Relaxed structures from a DFT study of Ti(CH3CH(CH3)O) adsorbed on Al-terminated Al3Ti(110)

They can include metastable forms and reference structures, such as a clean host or a free molecule. Learned potentials proposed many of the starting structures, and made any amorphous part.

A slab (Al66C3H7OTi19, net moment 0.6 μB), relaxed in rev-vdW-DF2 with the first 48 atoms held:
96
Lattice="10.842 0 0 -2.7105 12.9145 0 0 0 27.5" pbc="T T F"
Al 1.355 2.152 6
Al 4.066 2.152 6
Al 6.776 2.152 6
Al 9.487 2.152 6
Al -1.355 6.457 6
Al 1.355 6.457 6
Al 4.066 6.457 6
Al 6.776 6.457 6
Al -1.355 10.762 6
Al 1.355 10.762 6
Al 4.066 10.762 6
Al 6.776 10.762 6
Al 0 0 7.355
Ti 2.711 0 7.355
Al 5.421 0 7.355
Ti 8.132 0 7.355
Ti 0 4.305 7.355
Al 2.71 4.305 7.355
Ti 5.421 4.305 7.355
Al 8.132 4.305 7.355
Al 0 8.61 7.355
Ti 2.711 8.61 7.355
Al 5.421 8.61 7.355
Ti 8.131 8.61 7.355
Al 1.355 2.152 8.71
Al 4.066 2.152 8.71
Al 6.776 2.152 8.71
Al 9.487 2.152 8.71
Al -1.355 6.457 8.71
Al 1.355 6.457 8.71
Al 4.066 6.457 8.71
Al 6.776 6.457 8.71
Al -1.355 10.762 8.71
Al 1.355 10.762 8.71
Al 4.066 10.762 8.71
Al 6.776 10.762 8.71
Ti 0 0 10.066
Al 2.711 0 10.066
Ti 5.421 0 10.066
Al 8.132 0 10.066
Al 0 4.305 10.066
Ti 2.71 4.305 10.066
Al 5.421 4.305 10.066
Ti 8.132 4.305 10.066
Ti 0 8.61 10.066
Al 2.711 8.61 10.066
Ti 5.421 8.61 10.066
Al 8.131 8.61 10.066
Al 6.771 2.133 11.429
Al 9.492 2.135 11.42
Al 1.358 2.153 11.404
Al 4.064 2.153 11.405
Al -1.351 6.477 11.423
Al 1.359 6.457 11.405
Al 4.065 6.456 11.403
Al 6.77 6.476 11.428
Al -1.356 10.764 11.406
Al 1.355 10.762 11.412
Al 4.065 10.761 11.406
Al 6.775 10.761 11.401
Al 8.128 4.306 12.689
Ti -0.024 4.303 12.825
Ti 5.443 4.306 12.83
Ti 2.711 8.611 12.782
Ti 8.131 8.629 12.763
Ti 0 12.913 12.783
Ti 5.421 12.895 12.762
Al 5.43 0.006 12.974
Al 10.835 0.004 12.973
Al 2.709 4.305 12.965
Al -0.008 8.607 12.973
Al 5.429 8.6 12.975
Al 1.357 2.14 14.05
Al 4.061 2.14 14.052
Al 6.798 2.162 14.121
Al 9.46 2.167 14.099
Al 6.799 6.448 14.12
Al 9.462 6.44 14.107
Al 1.353 6.471 14.051
Al 4.058 6.469 14.051
Al -1.35 10.762 14.061
Al 1.357 10.762 14.066
Al 4.062 10.762 14.059
Al 6.776 10.761 14.055
Ti 8.153 4.298 15.347
O 8.716 4.208 17.038
H 0.529 4.54 17.232
H -0.423 2.179 17.501
H -0.333 5.925 17.957
C -0.073 4.865 18.095
C 9.51 4.013 18.2
H 8.888 1.942 18.389
C 9.817 2.529 18.355
H 0.535 4.769 19.006
H 8.904 4.355 19.061
H -0.459 2.347 19.28

A slab (Al66C3H7OTi19, net moment 0.6 μB), relaxed in rev-vdW-DF2 with the first 48 atoms held:
96
Lattice="10.842 0 0 -2.7105 12.9145 0 0 0 27.5" pbc="T T F"
Al 1.355 2.152 6
Al 4.066 2.152 6
Al 6.776 2.152 6
Al 9.487 2.152 6
Al -1.355 6.457 6
Al 1.355 6.457 6
Al 4.066 6.457 6
Al 6.776 6.457 6
Al -1.355 10.762 6
Al 1.355 10.762 6
Al 4.066 10.762 6
Al 6.776 10.762 6
Al 0 0 7.355
Ti 2.711 0 7.355
Al 5.421 0 7.355
Ti 8.132 0 7.355
Ti 0 4.305 7.355
Al 2.71 4.305 7.355
Ti 5.421 4.305 7.355
Al 8.132 4.305 7.355
Al 0 8.61 7.355
Ti 2.711 8.61 7.355
Al 5.421 8.61 7.355
Ti 8.131 8.61 7.355
Al 1.355 2.152 8.71
Al 4.066 2.152 8.71
Al 6.776 2.152 8.71
Al 9.487 2.152 8.71
Al -1.355 6.457 8.71
Al 1.355 6.457 8.71
Al 4.066 6.457 8.71
Al 6.776 6.457 8.71
Al -1.355 10.762 8.71
Al 1.355 10.762 8.71
Al 4.066 10.762 8.71
Al 6.776 10.762 8.71
Ti 0 0 10.066
Al 2.711 0 10.066
Ti 5.421 0 10.066
Al 8.132 0 10.066
Al 0 4.305 10.066
Ti 2.71 4.305 10.066
Al 5.421 4.305 10.066
Ti 8.132 4.305 10.066
Ti 0 8.61 10.066
Al 2.711 8.61 10.066
Ti 5.421 8.61 10.066
Al 8.131 8.61 10.066
Al 1.359 2.172 11.422
Al 4.069 2.152 11.406
Al 6.775 2.151 11.403
Al 9.48 2.171 11.428
Al 1.355 6.459 11.406
Al 4.066 6.457 11.412
Al 6.776 6.456 11.406
Al 9.486 6.457 11.4
Al -1.351 10.744 11.422
Al 6.771 10.742 11.429
Al 1.358 10.763 11.403
Al 4.064 10.763 11.405
Al 10.839 0 12.688
Ti 2.687 -0.001 12.826
Ti 8.154 0.002 12.83
Ti -0.001 4.325 12.762
Ti 5.421 4.306 12.783
Ti 2.71 8.608 12.783
Ti 8.131 8.59 12.762
Al 5.42 0 12.964
Al 2.703 4.304 12.972
Al 8.139 4.296 12.974
Al -0.008 8.616 12.974
Al 5.43 8.617 12.974
Al 1.357 10.749 14.05
Al 1.33 2.138 14.103
Al 9.51 2.143 14.119
Al 4.064 2.166 14.052
Al 6.769 2.165 14.05
Al -1.356 6.457 14.055
Al 1.36 6.458 14.062
Al 4.067 6.458 14.067
Al 6.772 6.458 14.059
Al -1.382 10.78 14.105
Al 4.061 10.75 14.052
Al 6.797 10.772 14.121
Ti 0.02 0.007 15.346
O 0.552 0.094 17.046
H 0.5 12.753 17.298
H 2.175 2.169 17.578
H -0.337 11.333 17.983
C -0.112 12.398 18.142
C 1.312 0.295 18.229
C 1.568 1.786 18.413
H 0.62 2.342 18.437
H 0.471 12.5 19.069
H -2.013 12.836 19.071
H 2.109 1.971 19.353

A slab (Al66C3H7OTi19, net moment 0.6 μB), relaxed in rev-vdW-DF2 with the first 48 atoms held:
96
Lattice="10.842 0 0 -2.7105 12.9145 0 0 0 27.5" pbc="T T F"
Al 1.355 2.152 6
Al 4.066 2.152 6
Al 6.776 2.152 6
Al 9.487 2.152 6
Al -1.355 6.457 6
Al 1.355 6.457 6
Al 4.066 6.457 6
Al 6.776 6.457 6
Al -1.355 10.762 6
Al 1.355 10.762 6
Al 4.066 10.762 6
Al 6.776 10.762 6
Al 0 0 7.355
Ti 2.711 0 7.355
Al 5.421 0 7.355
Ti 8.132 0 7.355
Ti 0 4.305 7.355
Al 2.71 4.305 7.355
Ti 5.421 4.305 7.355
Al 8.132 4.305 7.355
Al 0 8.61 7.355
Ti 2.711 8.61 7.355
Al 5.421 8.61 7.355
Ti 8.131 8.61 7.355
Al 1.355 2.152 8.71
Al 4.066 2.152 8.71
Al 6.776 2.152 8.71
Al 9.487 2.152 8.71
Al -1.355 6.457 8.71
Al 1.355 6.457 8.71
Al 4.066 6.457 8.71
Al 6.776 6.457 8.71
Al -1.355 10.762 8.71
Al 1.355 10.762 8.71
Al 4.066 10.762 8.71
Al 6.776 10.762 8.71
Ti 0 0 10.066
Al 2.711 0 10.066
Ti 5.421 0 10.066
Al 8.132 0 10.066
Al 0 4.305 10.066
Ti 2.71 4.305 10.066
Al 5.421 4.305 10.066
Ti 8.132 4.305 10.066
Ti 0 8.61 10.066
Al 2.711 8.61 10.066
Ti 5.421 8.61 10.066
Al 8.131 8.61 10.066
Al 1.355 2.152 11.412
Al 4.066 2.151 11.406
Al 6.777 2.153 11.4
Al 9.487 2.153 11.406
Al 4.061 6.438 11.419
Al 6.782 6.439 11.429
Al -1.355 6.459 11.403
Al 1.351 6.458 11.405
Al -1.354 10.762 11.406
Al 1.352 10.761 11.402
Al 4.061 10.78 11.421
Al 6.781 10.782 11.43
Al 5.424 8.611 12.69
Ti 2.71 0.001 12.783
Ti 8.131 0.019 12.762
Ti -0.001 4.304 12.782
Ti 5.421 4.285 12.762
Ti 2.734 8.611 12.824
Ti 8.109 8.608 12.83
Al 2.716 4.304 12.971
Al 8.122 4.314 12.974
Al 0.001 8.609 12.965
Al 2.717 12.91 12.973
Al 8.121 12.907 12.975
Al 1.356 6.443 14.05
Al 1.352 10.776 14.049
Al 1.353 2.151 14.067
Al 4.06 2.152 14.062
Al 6.775 2.153 14.055
Al 9.49 2.152 14.059
Al -1.348 6.445 14.051
Al 4.09 6.469 14.096
Al 6.751 6.466 14.12
Al 4.091 10.745 14.104
Al -1.352 10.774 14.052
Al 6.754 10.752 14.124
Ti 5.387 8.599 15.347
O 4.757 8.48 17.013
H 2.08 8.691 17.055
H 3.117 6.373 17.362
H 2.835 10.105 17.84
C 2.616 9.034 17.954
C 3.905 8.238 18.125
H 4.605 6.193 18.333
C 3.655 6.74 18.251
H 1.962 8.899 18.828
H 4.443 8.597 19.022
H 3.046 6.524 19.14

A slab (Al66C3H7OTi19, net moment 0.6 μB), relaxed in rev-vdW-DF2 with the first 48 atoms held:
96
Lattice="10.842 0 0 -2.7105 12.9145 0 0 0 27.5" pbc="T T F"
Al 1.355 2.152 6
Al 4.066 2.152 6
Al 6.776 2.152 6
Al 9.487 2.152 6
Al -1.355 6.457 6
Al 1.355 6.457 6
Al 4.066 6.457 6
Al 6.776 6.457 6
Al -1.355 10.762 6
Al 1.355 10.762 6
Al 4.066 10.762 6
Al 6.776 10.762 6
Al 0 0 7.355
Ti 2.711 0 7.355
Al 5.421 0 7.355
Ti 8.132 0 7.355
Ti 0 4.305 7.355
Al 2.71 4.305 7.355
Ti 5.421 4.305 7.355
Al 8.132 4.305 7.355
Al 0 8.61 7.355
Ti 2.711 8.61 7.355
Al 5.421 8.61 7.355
Ti 8.131 8.61 7.355
Al 1.355 2.152 8.71
Al 4.066 2.152 8.71
Al 6.776 2.152 8.71
Al 9.487 2.152 8.71
Al -1.355 6.457 8.71
Al 1.355 6.457 8.71
Al 4.066 6.457 8.71
Al 6.776 6.457 8.71
Al -1.355 10.762 8.71
Al 1.355 10.762 8.71
Al 4.066 10.762 8.71
Al 6.776 10.762 8.71
Ti 0 0 10.066
Al 2.711 0 10.066
Ti 5.421 0 10.066
Al 8.132 0 10.066
Al 0 4.305 10.066
Ti 2.71 4.305 10.066
Al 5.421 4.305 10.066
Ti 8.132 4.305 10.066
Ti 0 8.61 10.066
Al 2.711 8.61 10.066
Ti 5.421 8.61 10.066
Al 8.131 8.61 10.066
Al 1.354 2.152 11.4
Al 4.065 2.154 11.406
Al 6.776 2.152 11.412
Al 9.486 2.151 11.406
Al 1.36 6.439 11.422
Al 9.481 6.437 11.429
Al 4.069 6.458 11.403
Al 6.775 6.457 11.405
Al -1.362 10.781 11.428
Al 1.359 10.781 11.422
Al 4.069 10.761 11.406
Al 6.775 10.761 11.403
Al -0.004 8.609 12.689
Ti 2.71 0.019 12.762
Ti 8.131 0.001 12.783
Ti 0 4.285 12.762
Ti 5.42 4.303 12.783
Ti 2.686 8.608 12.826
Ti 8.154 8.611 12.83
Al 2.703 4.31 12.974
Al 8.141 4.312 12.974
Al 5.419 8.61 12.964
Al -2.703 12.905 12.974
Al 2.703 12.913 12.972
Al 4.067 6.444 14.05
Al 1.355 2.151 14.055
Al 4.071 2.152 14.061
Al 6.777 2.153 14.066
Al 9.483 2.152 14.059
Al 6.771 6.445 14.052
Al -1.335 6.466 14.122
Al 1.328 6.474 14.105
Al 1.33 10.746 14.104
Al -1.332 10.752 14.119
Al 4.064 10.775 14.052
Al 6.768 10.774 14.05
Ti 0.019 8.614 15.348
O 0.551 8.676 17.049
H 3.176 8.195 17.326
H 2.347 10.605 17.571
H 2.214 6.859 18.018
C 2.529 7.902 18.168
C 1.317 8.823 18.236
C 1.702 10.288 18.405
H 0.806 10.925 18.414
H 3.111 7.962 19.099
H 0.666 8.515 19.077
H 2.249 10.437 19.347

A slab (Al66C3H7OTi19, net moment 0.6 μB), relaxed in rev-vdW-DF2 with the first 48 atoms held:
96
Lattice="10.842 0 0 -2.7105 12.9145 0 0 0 27.5" pbc="T T F"
Al 1.355 2.152 6
Al 4.066 2.152 6
Al 6.776 2.152 6
Al 9.487 2.152 6
Al -1.355 6.457 6
Al 1.355 6.457 6
Al 4.066 6.457 6
Al 6.776 6.457 6
Al -1.355 10.762 6
Al 1.355 10.762 6
Al 4.066 10.762 6
Al 6.776 10.762 6
Al 0 0 7.355
Ti 2.711 0 7.355
Al 5.421 0 7.355
Ti 8.132 0 7.355
Ti 0 4.305 7.355
Al 2.71 4.305 7.355
Ti 5.421 4.305 7.355
Al 8.132 4.305 7.355
Al 0 8.61 7.355
Ti 2.711 8.61 7.355
Al 5.421 8.61 7.355
Ti 8.131 8.61 7.355
Al 1.355 2.152 8.71
Al 4.066 2.152 8.71
Al 6.776 2.152 8.71
Al 9.487 2.152 8.71
Al -1.355 6.457 8.71
Al 1.355 6.457 8.71
Al 4.066 6.457 8.71
Al 6.776 6.457 8.71
Al -1.355 10.762 8.71
Al 1.355 10.762 8.71
Al 4.066 10.762 8.71
Al 6.776 10.762 8.71
Ti 0 0 10.066
Al 2.711 0 10.066
Ti 5.421 0 10.066
Al 8.132 0 10.066
Al 0 4.305 10.066
Ti 2.71 4.305 10.066
Al 5.421 4.305 10.066
Ti 8.132 4.305 10.066
Ti 0 8.61 10.066
Al 2.711 8.61 10.066
Ti 5.421 8.61 10.066
Al 8.131 8.61 10.066
Al 1.355 2.152 11.412
Al 4.065 2.151 11.406
Al 6.775 2.152 11.401
Al 9.487 2.154 11.406
Al 4.06 6.438 11.429
Al 6.781 6.44 11.419
Al -1.352 6.458 11.404
Al 1.354 6.458 11.405
Al -1.352 10.762 11.405
Al 1.355 10.761 11.403
Al 4.06 10.781 11.429
Al 6.78 10.782 11.423
Al 5.417 8.611 12.689
Ti 2.711 0.001 12.782
Ti 8.131 0.02 12.763
Ti 0 4.303 12.783
Ti 5.422 4.285 12.762
Ti 2.733 8.611 12.83
Ti 8.107 8.608 12.825
Al 2.72 4.311 12.974
Al 8.125 4.308 12.973
Al -0.001 8.61 12.965
Al 2.719 12.904 12.975
Al 8.124 12.912 12.973
Al -1.353 6.444 14.05
Al 1.357 2.152 14.066
Al 4.063 2.152 14.059
Al 6.776 2.151 14.055
Al 9.492 2.152 14.062
Al 1.351 6.445 14.052
Al 4.088 6.467 14.122
Al 6.75 6.471 14.098
Al 6.752 10.745 14.107
Al -1.356 10.776 14.05
Al 1.348 10.774 14.051
Al 4.089 10.752 14.121
Ti 5.448 8.601 15.348
O 6.032 8.498 17.031
H 8.699 8.766 17.179
H 7.695 6.428 17.463
H 7.883 10.17 17.919
C 8.119 9.104 18.052
C 6.842 8.283 18.179
C 7.117 6.791 18.328
H 6.176 6.226 18.379
H 8.741 8.992 18.953
H 6.261 8.638 19.051
H 7.696 6.596 19.242
